Relaxed crystal structures

Gd2OS2 (P21/c), relaxed in r2SCAN+rVV10:
{"group": "P2_1/c", "cell": {"a": 8.314, "b": 6.976, "c": 6.903, "beta": 99.39}, "sites": [["Gd", "4e", 0.078, 0.1405, 0.3173], ["Gd", "4e", 0.3627, 0.5548, 0.2495], ["O", "4e", 0.117, 0.0871, 0.6493], ["S", "4e", 0.1791, 0.6381, 0.5697], ["S", "4e", 0.4221, 0.2232, 0.4702]]}

GdAlO3 (Pnma), relaxed in r2SCAN+rVV10:
{"group": "Pbnm", "cell": {"a": 5.237, "b": 5.287, "c": 7.425}, "sites": [["Gd", "4c", 0.9914, 0.0382, 0.25], ["Al", "4b", 0.5, 0, 0], ["O", "4c", 0.0734, 0.4859, 0.25], ["O", "8d", 0.7158, 0.2846, 0.039]]}

GdBO3 (P21/m), relaxed in r2SCAN+rVV10:
{"group": "P2_1/m", "cell": {"a": 4.007, "b": 4.957, "c": 6.125, "beta": 110.65}, "sites": [["Gd", "2e", 0.3403, 0.25, 0.7208], ["B", "2e", 0.2454, 0.25, 0.2425], ["O", "2e", 0.46, 0.25, 0.1119], ["O", "4f", 0.1688, 0.0116, 0.3274]]}

GdBO3 (P21/c), relaxed in r2SCAN+rVV10:
{"group": "P2_1/c", "cell": {"a": 6.279, "b": 5.099, "c": 7.668, "beta": 107.12}, "sites": [["Gd", "4e", 0.2222, 0.2292, 0.1912], ["B", "4e", 0.2698, 0.727, 0.4969], ["O", "4e", 0.1396, 0.531, 0.3904], ["O", "4e", 0.2182, 0.5158, 0.9541], ["O", "4e", 0.4207, 0.6483, 0.6558]]}

GdBO3 (Pnma), relaxed in r2SCAN+rVV10:
{"group": "Pmcn", "cell": {"a": 4.985, "b": 7.874, "c": 5.576}, "sites": [["Gd", "4c", 0.25, 0.4145, 0.7599], ["B", "4c", 0.25, 0.765, 0.9182], ["O", "4c", 0.25, 0.9373, 0.9016], ["O", "8d", 0.4865, 0.6764, 0.9129]]}

GdBO3 (P21), relaxed in r2SCAN+rVV10:
{"group": "P2_1", "cell": {"a": 3.914, "b": 4.974, "c": 6.257, "beta": 107.17}, "sites": [["Gd", "2a", 0.3288, 0.25, 0.7303], ["B", "2a", 0.7433, 0.733, 0.7587], ["O", "2a", 0.8082, 0.5264, 0.6272], ["O", "2a", 0.837, 0.9917, 0.7312], ["O", "2a", 0.5342, 0.673, 0.8936]]}

Gd2GaAlO6 (R-3), relaxed in r2SCAN+rVV10:
{"group": "R-3", "cell": {"a": 5.36, "c": 12.81}, "sites": [["Gd", "6c", 0, 0, 0.2489], ["Al", "3a", 0, 0, 0], ["Ga", "3b", 0, 0, 0.5], ["O", "18f", 0.579, 0.0077, 0.2509]]}
